Relaxed structures: Fm-3m NaF(100) on Immm K2PtS2(013)

8 cells of NaF(100) on 2 of K2PtS2(013), with [03-1] along [100]; the film is strained by +2.1% and −1.1% in the plane and +0.1% along its normal. The learned potential PET-MAD placed the film on the substrate, for up to three pairs of terminations. DFT then relaxed up to 6 Å on each side of the interface, with the rest of the substrate held and the rest of the film rigid, and the same atoms of each slab alone.

The interface (64 F, 32 K, 64 Na, 16 Pt and 32 S atoms), relaxed in r2SCAN+rVV10:
208
Lattice="-7.2203 0 0 -1.8051 -11.5635 0 0 0 53.76" pbc="T T F"
S -7.222 -0.317 7.158
S -3.612 -0.317 7.158
K -7.218 -6.864 7.594
K -3.608 -6.864 7.594
Pt -7.222 -10.525 7.811
Pt -3.612 -10.525 7.811
K -5.412 -2.573 8.028
K -1.802 -2.573 8.028
S -5.417 -9.137 8.446
S -1.807 -9.137 8.446
S -5.418 -5.403 9.702
S -1.808 -5.403 9.702
K -7.218 -0.077 10.392
K -3.608 -0.077 10.392
Pt -7.224 -4.07 10.459
Pt -3.614 -4.07 10.459
K -7.219 -8.025 10.818
K -3.609 -8.025 10.818
S -5.419 -2.721 11.205
S -1.809 -2.721 11.205
S -7.22 -10.581 12.779
S -3.61 -10.581 12.779
K -5.415 -5.224 13.177
K -1.805 -5.224 13.177
Pt -5.415 -9.175 13.397
Pt -1.805 -9.175 13.397
K -7.22 -1.563 13.616
K -3.61 -1.563 13.616
S -7.22 -7.77 14.015
S -3.61 -7.77 14.015
S -7.22 -4.12 15.619
S -3.61 -4.12 15.619
K -7.22 -10.327 16.017
K -3.61 -10.327 16.017
Pt -5.415 -2.715 16.237
Pt -1.805 -2.715 16.237
K -5.415 -6.666 16.456
K -1.805 -6.666 16.456
S -7.22 -1.309 16.855
S -3.61 -1.309 16.855
S -5.415 -9.224 18.459
S -1.805 -9.224 18.459
K -7.22 -3.867 18.857
K -3.61 -3.867 18.857
Pt -7.22 -7.818 19.077
Pt -3.61 -7.818 19.077
K -5.415 -0.205 19.297
K -1.805 -0.205 19.297
S -5.415 -6.412 19.695
S -1.805 -6.412 19.695
S -5.415 -2.763 21.299
S -1.805 -2.763 21.299
K -5.415 -8.97 21.698
K -1.805 -8.97 21.698
Pt -7.22 -1.357 21.917
Pt -3.61 -1.357 21.917
K -7.22 -5.309 22.137
K -3.61 -5.309 22.137
S -7.22 -11.515 22.535
S -3.61 -11.515 22.535
S -7.222 -7.803 24.126
S -3.619 -7.799 24.115
K -5.415 -2.513 24.53
K -1.801 -2.521 24.551
Pt -1.81 -6.451 24.839
Pt -5.421 -6.444 24.845
K -5.417 -10.414 24.867
K -1.804 -10.411 24.874
S -7.235 -5.102 25.578
S -3.607 -5.09 25.562
S -7.213 -1.429 26.93
S -3.614 -1.426 26.935
Pt -3.605 -11.557 27.425
Pt -7.214 -11.549 27.434
K -7.221 -7.793 27.435
K -3.635 -7.74 27.395
K -5.434 -3.766 27.771
S -5.397 -10.111 27.891
S -1.806 -10.114 27.913
K -1.839 -3.711 27.928
F -4.174 -6.969 30.241
F -1.232 -5.497 30.194
F -5.535 -4.142 30.377
Na -1.82 -0.42 30.429
Na -7.954 -10.671 30.474
F -7.135 -8.341 30.539
F -2.611 -2.818 30.458
Na -4.732 -1.836 30.497
Na -5.051 -9.312 30.55
Na -2.083 -7.873 30.569
Na -6.332 -6.293 30.591
Na -3.393 -4.902 30.642
Na -7.652 -3.33 30.692
F -6.914 -1.286 30.7
F -5.797 -11.398 30.827
F -2.912 -9.873 30.839
Na -7.157 -8.494 32.846
F -6.33 -6.263 32.824
F -3.408 -4.888 32.844
Na -2.623 -2.656 32.841
F -7.931 -10.612 32.94
F -5.018 -9.143 32.922
F -2.06 -7.679 32.855
Na -4.21 -7.061 32.879
Na -1.259 -5.584 32.906
Na -5.54 -4.109 32.88
F -7.705 -3.462 32.888
F -4.768 -2.015 32.888
Na -6.898 -1.197 32.9
F -1.835 -0.557 32.939
Na -5.783 -11.36 32.957
Na -2.875 -9.949 32.962
F -5.785 -11.364 35.213
Na -7.93 -10.633 35.193
F -2.86 -9.906 35.21
Na -5.011 -9.189 35.191
F -7.146 -8.45 35.172
Na -2.065 -7.747 35.177
F -4.204 -7.014 35.171
Na -6.346 -6.303 35.171
F -1.268 -5.58 35.175
Na -3.413 -4.856 35.175
F -5.558 -4.145 35.169
Na -7.701 -3.406 35.18
F -2.627 -2.707 35.171
Na -4.765 -1.97 35.179
F -6.907 -1.25 35.193
Na -1.835 -0.532 35.193
Na -5.786 -11.362 37.471
F -7.929 -10.639 37.471
Na -2.853 -9.917 37.471
F -4.996 -9.194 37.471
Na -7.14 -8.471 37.471
F -2.063 -7.748 37.471
Na -4.206 -7.026 37.471
F -6.35 -6.303 37.471
Na -1.273 -5.58 37.471
F -3.417 -4.858 37.471
Na -5.56 -4.135 37.471
F -7.704 -3.412 37.471
Na -2.627 -2.689 37.471
F -4.771 -1.967 37.471
Na -6.914 -1.244 37.471
F -1.837 -0.521 37.471
F -5.786 -11.362 39.745
Na -7.929 -10.639 39.745
F -2.853 -9.917 39.745
Na -4.996 -9.194 39.745
F -7.14 -8.471 39.745
Na -2.063 -7.748 39.745
F -4.206 -7.026 39.745
Na -6.35 -6.303 39.745
F -1.273 -5.58 39.745
Na -3.417 -4.858 39.745
F -5.56 -4.135 39.745
Na -7.704 -3.412 39.745
F -2.627 -2.689 39.745
Na -4.771 -1.967 39.745
F -6.914 -1.244 39.745
Na -1.837 -0.521 39.745
Na -5.786 -11.362 42.02
F -7.929 -10.639 42.02
Na -2.853 -9.917 42.02
F -4.996 -9.194 42.02
Na -7.14 -8.471 42.02
F -2.063 -7.748 42.02
Na -4.206 -7.026 42.02
F -6.35 -6.303 42.02
Na -1.273 -5.58 42.02
F -3.417 -4.858 42.02
Na -5.56 -4.135 42.02
F -7.704 -3.412 42.02
Na -2.627 -2.689 42.02
F -4.771 -1.967 42.02
Na -6.914 -1.244 42.02
F -1.837 -0.521 42.02
F -5.78 -11.358 44.304
Na -7.924 -10.635 44.31
F -2.846 -9.913 44.304
Na -4.99 -9.19 44.31
F -7.133 -8.467 44.304
Na -2.057 -7.744 44.31
F -4.2 -7.022 44.304
Na -6.344 -6.299 44.31
F -1.267 -5.577 44.304
Na -3.411 -4.853 44.31
F -5.554 -4.131 44.304
Na -7.698 -3.408 44.31
F -2.621 -2.686 44.304
Na -4.765 -1.962 44.31
F -6.908 -1.24 44.304
Na -1.832 -0.517 44.31
Na -5.785 -11.363 46.581
F -7.928 -10.639 46.616
Na -2.852 -9.917 46.581
F -4.995 -9.194 46.616
Na -7.139 -8.472 46.581
F -2.062 -7.748 46.616
Na -4.206 -7.027 46.581
F -6.349 -6.303 46.616
Na -1.273 -5.581 46.581
F -3.416 -4.857 46.616
Na -5.56 -4.136 46.581
F -7.703 -3.412 46.616
Na -2.626 -2.69 46.581
F -4.769 -1.966 46.616
Na -6.913 -1.245 46.581
F -1.836 -0.521 46.616

The strained slab of Fm-3m NaF(100) alone (64 F and 64 Na atoms), relaxed in r2SCAN+rVV10:
128
Lattice="-7.2203 0 0 -1.8051 -11.5635 0 0 0 30.24" pbc="T T F"
F -5.787 -11.369 7.12
Na -7.93 -10.646 7.139
F -2.854 -9.923 7.122
Na -4.998 -9.201 7.138
F -7.141 -8.478 7.123
Na -2.065 -7.755 7.139
F -4.208 -7.034 7.123
Na -6.351 -6.31 7.141
F -1.275 -5.587 7.121
Na -3.418 -4.866 7.138
F -5.561 -4.142 7.122
Na -7.704 -3.418 7.138
F -2.628 -2.696 7.121
Na -4.771 -1.974 7.138
F -6.915 -1.25 7.121
Na -1.838 -0.528 7.137
Na -5.785 -11.368 9.414
F -7.931 -10.647 9.418
Na -2.854 -9.925 9.414
F -4.999 -9.203 9.419
Na -7.143 -8.48 9.416
F -2.066 -7.756 9.419
Na -4.21 -7.036 9.416
F -6.353 -6.311 9.419
Na -1.276 -5.587 9.413
F -3.419 -4.866 9.418
Na -5.562 -4.144 9.415
F -7.706 -3.42 9.417
Na -2.629 -2.697 9.415
F -4.771 -1.973 9.418
Na -6.915 -1.252 9.414
F -1.838 -0.529 9.418
F -5.788 -11.37 11.704
Na -7.932 -10.648 11.704
F -2.855 -9.925 11.704
Na -4.999 -9.204 11.706
F -7.142 -8.479 11.704
Na -2.067 -7.755 11.705
F -4.209 -7.034 11.704
Na -6.353 -6.311 11.705
F -1.276 -5.587 11.704
Na -3.42 -4.865 11.704
F -5.562 -4.142 11.704
Na -7.706 -3.421 11.704
F -2.629 -2.697 11.704
Na -4.772 -1.973 11.704
F -6.916 -1.252 11.704
Na -1.839 -0.53 11.705
Na -5.789 -11.37 13.99
F -7.933 -10.647 13.99
Na -2.856 -9.925 13.99
F -4.999 -9.202 13.99
Na -7.143 -8.479 13.99
F -2.066 -7.756 13.99
Na -4.21 -7.034 13.99
F -6.353 -6.311 13.99
Na -1.276 -5.588 13.99
F -3.42 -4.865 13.99
Na -5.563 -4.143 13.99
F -7.707 -3.42 13.99
Na -2.63 -2.697 13.99
F -4.774 -1.975 13.99
Na -6.917 -1.252 13.99
F -1.841 -0.529 13.99
F -5.789 -11.37 16.264
Na -7.933 -10.647 16.264
F -2.856 -9.925 16.264
Na -4.999 -9.202 16.264
F -7.143 -8.479 16.264
Na -2.066 -7.756 16.264
F -4.21 -7.034 16.264
Na -6.353 -6.311 16.264
F -1.276 -5.588 16.264
Na -3.42 -4.865 16.264
F -5.563 -4.143 16.264
Na -7.707 -3.42 16.264
F -2.63 -2.697 16.264
Na -4.774 -1.975 16.264
F -6.917 -1.252 16.264
Na -1.841 -0.529 16.264
Na -5.789 -11.37 18.539
F -7.933 -10.647 18.539
Na -2.856 -9.925 18.539
F -4.999 -9.202 18.539
Na -7.143 -8.479 18.539
F -2.066 -7.756 18.539
Na -4.21 -7.034 18.539
F -6.353 -6.311 18.539
Na -1.276 -5.588 18.539
F -3.42 -4.865 18.539
Na -5.563 -4.143 18.539
F -7.707 -3.42 18.539
Na -2.63 -2.697 18.539
F -4.774 -1.975 18.539
Na -6.917 -1.252 18.539
F -1.841 -0.529 18.539
F -5.783 -11.366 20.824
Na -7.927 -10.643 20.829
F -2.85 -9.921 20.824
Na -4.994 -9.198 20.829
F -7.137 -8.475 20.824
Na -2.06 -7.752 20.829
F -4.203 -7.03 20.824
Na -6.347 -6.307 20.829
F -1.27 -5.585 20.824
Na -3.414 -4.861 20.829
F -5.557 -4.139 20.824
Na -7.701 -3.416 20.829
F -2.624 -2.694 20.824
Na -4.768 -1.97 20.829
F -6.911 -1.248 20.824
Na -1.835 -0.525 20.829
Na -5.788 -11.371 23.1
F -7.931 -10.647 23.135
Na -2.855 -9.925 23.1
F -4.998 -9.202 23.135
Na -7.142 -8.48 23.1
F -2.065 -7.756 23.135
Na -4.209 -7.034 23.1
F -6.352 -6.311 23.135
Na -1.276 -5.589 23.1
F -3.419 -4.865 23.135
Na -5.563 -4.144 23.1
F -7.706 -3.42 23.135
Na -2.63 -2.698 23.1
F -4.773 -1.974 23.135
Na -6.917 -1.253 23.1
F -1.839 -0.529 23.135
